Relaxed structures: Pt(111) on YAlO3(001) (orthorhombic perovskite structure)

The metal film is strained to fit the substrate, and the learned potential PET-MAD placed it. DFT then relaxed the substrate's upper half and the film's two nearest planes, with the rest of the film rigid.

The strained film alone (48 Pt atoms), relaxed in r2SCAN+rVV10:
48
Lattice="5.3105 0 0 0 14.7242 0 0 0 29.5344" pbc="T T F"
Pt 0.907 0.678 17.029
Pt 3.564 0.663 17.032
Pt 2.236 3.13 17.033
Pt 4.891 3.111 17.032
Pt 0.905 5.576 17.037
Pt 3.562 5.581 17.036
Pt 2.236 8.041 17.031
Pt 4.89 8.025 17.024
Pt 0.911 10.491 17.026
Pt 3.566 10.476 17.024
Pt 2.235 12.939 17.04
Pt 4.889 12.934 17.024
Pt 2.229 1.577 19.336
Pt 4.884 1.579 19.342
Pt 0.896 4.035 19.338
Pt 3.552 4.033 19.34
Pt 2.22 6.489 19.336
Pt 4.876 6.491 19.339
Pt 0.89 8.945 19.33
Pt 3.546 8.943 19.338
Pt 2.222 11.396 19.342
Pt 4.877 11.398 19.337
Pt 0.899 13.85 19.337
Pt 3.555 13.85 19.339
Pt 2.224 0.003 21.614
Pt 4.879 0.003 21.614
Pt 0.896 2.457 21.614
Pt 3.551 2.457 21.614
Pt 2.224 4.911 21.614
Pt 4.879 4.911 21.614
Pt 0.896 7.365 21.614
Pt 3.551 7.365 21.614
Pt 2.224 9.819 21.614
Pt 4.879 9.819 21.614
Pt 0.896 12.273 21.614
Pt 3.551 12.273 21.614
Pt 0.896 0.821 23.88
Pt 3.551 0.821 23.88
Pt 2.224 3.275 23.88
Pt 4.879 3.275 23.88
Pt 0.896 5.729 23.88
Pt 3.551 5.729 23.88
Pt 2.224 8.183 23.88
Pt 4.879 8.183 23.88
Pt 0.896 10.637 23.88
Pt 3.551 10.637 23.88
Pt 2.224 13.091 23.88
Pt 4.879 13.091 23.88

The substrate's slab alone (16 Al, 48 O and 16 Y atoms), relaxed in r2SCAN+rVV10:
80
Lattice="5.3105 0 0 0 14.7242 0 0 0 29.5344" pbc="T T F"
O 4.372 0.128 5.5
O 4.373 3.552 5.5
O 4.372 7.49 5.5
O 4.373 10.914 5.5
O 2.663 5.521 6.019
O 2.663 12.883 6.019
Y 0.112 1.84 6.329
Y 5.104 5.521 6.279
Y 0.112 9.202 6.329
Y 5.104 12.883 6.279
O 2.458 1.84 6.543
Al 2.821 3.731 6.464
Al 2.821 7.311 6.464
O 2.458 9.202 6.543
Al 2.821 11.093 6.464
Al 2.821 14.673 6.464
O 1.14 3.955 7.418
O 1.14 7.088 7.418
O 1.14 11.317 7.418
O 1.14 14.45 7.418
O 3.744 3.965 8.01
O 3.743 7.078 8.011
O 3.744 11.327 8.01
O 3.743 14.44 8.011
O 5.176 1.84 8.546
O 5.176 9.202 8.546
Y 2.369 5.521 8.914
Y 2.369 12.883 8.914
Al 0.015 -0.001 8.976
Y 2.899 1.84 9.026
Al 0.015 3.682 8.976
Al 0.015 7.361 8.976
Y 2.899 9.202 9.026
Al 0.015 11.044 8.976
O 0.138 5.521 9.398
O 0.138 12.883 9.398
O 1.557 0.323 10.051
O 1.557 3.358 10.051
O 1.557 7.685 10.051
O 1.557 10.72 10.051
O 4.215 0.342 10.522
O 4.215 3.339 10.522
O 4.215 7.704 10.522
O 4.215 10.701 10.522
O 2.8 5.522 11.151
O 2.8 12.884 11.151
Y 0.246 1.84 11.54
Y 0.246 9.203 11.54
Al 2.671 0.001 11.582
Al 2.671 3.68 11.582
Y 5.026 5.522 11.642
Al 2.671 7.363 11.582
Al 2.671 11.042 11.582
Y 5.026 12.884 11.642
O 2.513 1.841 12.019
O 2.513 9.203 12.019
O 1.092 3.972 12.549
O 1.092 7.072 12.549
O 1.092 11.334 12.549
O 1.092 14.434 12.549
O 3.798 3.957 13.14
O 3.798 7.087 13.14
O 3.798 11.319 13.14
O 3.798 14.449 13.14
O 5.115 1.841 14.016
O 5.115 9.203 14.016
Al 0.168 3.734 14.095
Al 0.168 7.309 14.095
Al 0.168 11.096 14.095
Al 0.168 14.671 14.095
Y 2.77 1.841 14.232
Y 2.77 9.203 14.232
Y 2.453 5.522 14.279
Y 2.453 12.884 14.279
O 0.006 5.522 14.544
O 0.006 12.884 14.544
O 1.72 0.127 15.058
O 1.72 3.554 15.058
O 1.72 7.49 15.058
O 1.72 10.916 15.058

The strained film alone (48 Pt atoms), relaxed in r2SCAN+rVV10:
48
Lattice="5.3105 0 0 0 14.7242 0 0 0 29.5344" pbc="T T F"
Pt 1.541 1.002 17.308
Pt 4.196 1.002 17.308
Pt 0.213 3.456 17.308
Pt 2.869 3.456 17.308
Pt 1.541 5.91 17.308
Pt 4.196 5.91 17.308
Pt 0.213 8.364 17.308
Pt 2.869 8.364 17.308
Pt 1.541 10.818 17.308
Pt 4.196 10.818 17.308
Pt 0.213 13.272 17.308
Pt 2.869 13.272 17.308
Pt 0.215 1.866 19.604
Pt 2.87 1.866 19.604
Pt 1.543 4.321 19.604
Pt 4.198 4.321 19.604
Pt 0.215 6.774 19.604
Pt 2.87 6.774 19.604
Pt 1.543 9.228 19.604
Pt 4.198 9.228 19.604
Pt 0.215 11.683 19.604
Pt 2.87 11.683 19.604
Pt 1.543 14.137 19.604
Pt 4.198 14.137 19.604
Pt 0.218 0.243 21.876
Pt 2.873 0.243 21.876
Pt 1.545 2.697 21.876
Pt 4.2 2.697 21.876
Pt 0.218 5.151 21.876
Pt 2.873 5.151 21.876
Pt 1.545 7.605 21.876
Pt 4.2 7.605 21.876
Pt 0.218 10.059 21.876
Pt 2.873 10.059 21.876
Pt 1.545 12.513 21.876
Pt 4.2 12.513 21.876
Pt 1.545 1.061 24.142
Pt 4.2 1.061 24.142
Pt 0.218 3.515 24.142
Pt 2.873 3.515 24.142
Pt 1.545 5.969 24.142
Pt 4.2 5.969 24.142
Pt 0.218 8.424 24.142
Pt 2.873 8.424 24.142
Pt 1.545 10.877 24.142
Pt 4.2 10.877 24.142
Pt 0.218 13.331 24.142
Pt 2.873 13.331 24.142
